Relaxed surfaces of CsAl3Sb2Te2 (P42/mmc)

Miller indices refer to the conventional cell with roughly a = 4.3 Å, c = 28.1 Å. A slab's termination, or an adsorbate's site, needn't be the most stable one. Unless it was free, the lattice is the bulk crystal's, which may come from another functional.

A (001) slab (12 Al, 4 Cs, 8 Sb and 8 Te atoms), relaxed in r2SCAN+rVV10:
32
Lattice="6.1226 0 0 0 6.1226 0 0 0 44.4147" pbc="T T F"
Cs 4.592 1.531 8.599
Te 1.531 1.531 10.566
Te 4.592 4.592 10.566
Al 0.026 3.087 12.116
Al 3.036 6.097 12.116
Sb 4.592 1.531 13.625
Sb 1.531 4.592 13.685
Al 6.109 0.013 15.203
Al 3.075 3.048 15.203
Sb 1.531 1.531 16.75
Sb 4.592 4.592 16.75
Al 0.003 3.065 18.287
Al 3.058 6.119 18.287
Te 4.592 1.531 19.836
Te 1.531 4.592 19.846
Cs 1.531 1.531 22.207
Cs 4.592 4.592 22.207
Te 4.592 1.531 24.568
Te 1.531 4.592 24.578
Al 3.065 0.003 26.128
Al 6.119 3.058 26.128
Sb 1.531 1.531 27.664
Sb 4.592 4.592 27.664
Al 3.048 3.075 29.212
Al 0.013 6.109 29.212
Sb 4.592 1.531 30.729
Sb 1.531 4.592 30.79
Al 3.087 0.026 32.299
Al 6.097 3.036 32.299
Te 1.531 1.531 33.849
Te 4.592 4.592 33.849
Cs 1.531 4.592 35.815

A (001) slab (24 Al, 8 Cs, 16 Sb and 16 Te atoms), relaxed in r2SCAN+rVV10 with the first 34 atoms held:
64
Lattice="6.1226 0 0 0 6.1226 0 0 0 72.4495" pbc="T T F"
Cs 1.531 1.531 22.207
Cs 4.592 4.592 22.207
Te 4.592 1.531 24.581
Te 1.531 4.592 24.581
Al 3.061 0 26.135
Al 0 3.061 26.135
Sb 1.531 1.531 27.671
Sb 4.592 4.592 27.671
Al 0 0 29.216
Al 3.061 3.061 29.216
Sb 4.592 1.531 30.761
Sb 1.531 4.592 30.761
Al 3.061 0 32.297
Al 0 3.061 32.297
Te 1.531 1.531 33.851
Te 4.592 4.592 33.851
Cs 4.592 1.531 36.225
Cs 1.531 4.592 36.225
Te 1.531 1.531 38.598
Te 4.592 4.592 38.598
Al 3.061 0 40.152
Al 0 3.061 40.152
Sb 4.592 1.531 41.688
Sb 1.531 4.592 41.688
Al 0 0 43.233
Al 3.061 3.061 43.233
Sb 1.531 1.531 44.779
Sb 4.592 4.592 44.779
Al 3.061 0 46.314
Al 0 3.061 46.314
Te 4.592 1.531 47.868
Te 1.531 4.592 47.868
Cs 1.531 1.531 50.242
Cs 4.592 4.592 50.242
Cs 4.592 1.531 8.599
Te 1.531 1.531 10.566
Te 4.592 4.592 10.566
Al 0.026 3.087 12.116
Al 3.036 6.097 12.116
Sb 4.592 1.531 13.625
Sb 1.531 4.592 13.685
Al 6.109 0.013 15.203
Al 3.075 3.048 15.203
Sb 1.531 1.531 16.75
Sb 4.592 4.592 16.75
Al 0.003 3.065 18.287
Al 3.058 6.119 18.287
Te 4.592 1.531 19.836
Te 1.531 4.592 19.846
Te 4.592 1.531 52.603
Te 1.531 4.592 52.613
Al 3.065 0.003 54.162
Al 6.119 3.058 54.162
Sb 1.531 1.531 55.699
Sb 4.592 4.592 55.699
Al 3.048 3.075 57.247
Al 0.013 6.109 57.247
Sb 4.592 1.531 58.764
Sb 1.531 4.592 58.825
Al 3.087 0.026 60.333
Al 6.097 3.036 60.333
Te 1.531 1.531 61.883
Te 4.592 4.592 61.883
Cs 1.531 4.592 63.85
